Relaxed point defects in CuAl3O6 (Cm)

Each is one defect in a periodic cell, named by the atoms that it adds and removes. Nearby atoms may have rearranged, and its site needn't be the most stable one. Unless it was free, the lattice is the bulk crystal's, which may come from another functional.

One O vacancy (Al42Cu14O83, net moment 1.7 μB), relaxed in r2SCAN:
139
Lattice="2.678 0 -11.0247 14.5355 0 -11.0411 -0.5726 -10.3013 -22.0413" pbc="T T T"
O 15.758 -8.838 -39.916
O 14.95 -8.852 -37.157
O 10.629 -8.829 -35.479
Cu 12.479 -8.832 -34.796
O 14.498 -8.964 -34.536
Al 15.334 -7.394 -34.203
Al 9.414 -8.823 -34.138
O 12.162 -7.351 -33.631
O 9.795 -8.834 -32.429
Al 6.714 -8.831 -31.919
Al 12.657 -7.341 -31.938
O 13.561 -8.831 -31.651
O 13.584 -5.88 -31.667
Al 15.422 -5.89 -31.351
Al 9.509 -7.342 -31.326
O 11.307 -7.249 -30.821
O 5.392 -8.819 -30.702
O 15.219 -4.422 -29.998
O 9.301 -8.853 -29.944
Cu 11.184 -5.897 -29.359
Cu 11.199 -8.818 -29.34
O 7.163 -7.348 -28.922
O 13.089 -5.888 -28.946
Al 8.063 -8.823 -28.655
Al 13.986 -7.361 -28.669
Al 14.01 -4.424 -28.667
O 4.882 -8.82 -28.09
O 10.792 -7.379 -28.126
O 8.477 -8.844 -26.938
O 8.454 -5.885 -26.94
O 14.383 -4.416 -26.948
Al 11.311 -7.417 -26.454
Al 5.412 -8.826 -26.409
Al 11.326 -4.438 -26.439
O 12.226 -5.923 -26.158
O 6.312 -7.344 -26.135
Al 2.281 -8.796 -25.854
Al 8.164 -7.354 -25.816
Al 14.076 -5.883 -25.824
Al 14.093 -2.947 -25.824
O 4.068 -8.833 -25.208
O 9.987 -7.384 -25.221
O 9.988 -4.417 -25.227
O 15.916 -2.918 -25.229
O 2.04 -7.365 -24.466
O 7.955 -5.884 -24.472
O 13.883 -4.418 -24.48
Cu 3.917 -7.357 -23.817
Cu 9.85 -5.89 -23.841
Cu 15.729 -1.469 -23.78
O 11.752 -5.921 -23.456
O 5.819 -7.36 -23.416
O 11.748 -2.942 -23.424
Al 6.715 -5.868 -23.16
Al 12.644 -4.433 -23.169
O 3.471 -8.859 -22.591
O 3.534 -5.886 -22.598
O 9.463 -4.415 -22.606
O 15.413 -2.95 -22.614
O 7.081 -5.863 -21.455
O 13.009 -4.439 -21.464
O 1.15 -7.404 -21.44
O 13.045 -1.468 -21.412
Al 4.059 -5.888 -20.906
Al 9.987 -4.413 -20.914
Al 15.875 0 -20.858
O 4.964 -7.368 -20.632
O 4.978 -4.421 -20.634
O 10.893 -2.933 -20.641
Al 6.815 -4.411 -20.318
Al 12.759 -2.959 -20.31
Al 0.868 -8.814 -20.211
O 14.558 -3.052 -19.804
O 2.707 -5.911 -19.726
O 8.636 -4.39 -19.734
O 14.572 0 -19.641
O 6.612 -5.879 -18.965
O 6.611 -2.94 -18.951
O 0.682 -7.361 -18.943
O 12.552 -1.448 -18.927
Cu 2.586 -7.347 -18.299
Cu 2.577 -4.404 -18.326
Cu 8.514 -2.954 -18.307
Cu 14.45 -1.483 -18.324
O 4.482 -4.414 -17.913
O 10.414 -2.954 -17.906
Al 5.403 -5.878 -17.634
Al 5.379 -2.94 -17.636
Al 11.313 -1.478 -17.638
O 2.192 -5.872 -17.087
O 8.12 -4.429 -17.096
O 14.043 -2.922 -17.11
O 8.132 -1.482 -17.073
O -0.126 -7.34 -15.921
O 5.803 -2.962 -15.929
O 11.728 -1.457 -15.921
Al 2.719 -5.863 -15.406
Al 2.705 -2.885 -15.421
Al 8.663 -1.476 -15.393
O 3.619 -4.378 -15.125
O 9.563 -2.957 -15.119
O 9.573 0 -15.103
Al 5.47 -4.419 -14.791
Al 5.531 -1.505 -14.837
Al 11.438 0 -14.796
O 1.381 -5.884 -14.194
O 7.319 -1.469 -14.191
Al 15.04 0 -14.24
O 13.26 0 -14.087
O 5.291 -2.937 -13.449
O 11.202 -1.473 -13.438
Cu 1.243 -4.412 -12.808
Cu 7.168 -2.945 -12.8
Cu 7.204 0 -12.808
O 3.213 -1.337 -12.478
O 3.145 -4.38 -12.423
O 9.087 0 -12.385
Al 4.049 -2.907 -12.145
Al 9.987 -1.478 -12.096
Al 4.277 0 -11.933
O 6.722 -1.442 -11.574
O 12.652 0 -11.523
O 4.401 -2.898 -10.423
O 4.478 0 -10.261
Al 1.372 -2.96 -9.88
Al 7.287 -1.47 -9.878
O 2.276 -1.471 -9.593
O 8.202 0 -9.609
Al 4.119 -1.488 -9.194
Al 10.064 0 -9.227
O 5.965 -1.482 -8.66
O 3.929 0 -7.874
Cu 5.83 0 -7.266
O 7.726 0 -6.872
O 1.795 -1.463 -6.833
Al 2.699 0 -6.563
O 3.169 0 -4.876
O 0.987 -1.45 -4.075
O 2.494 0 -2.474
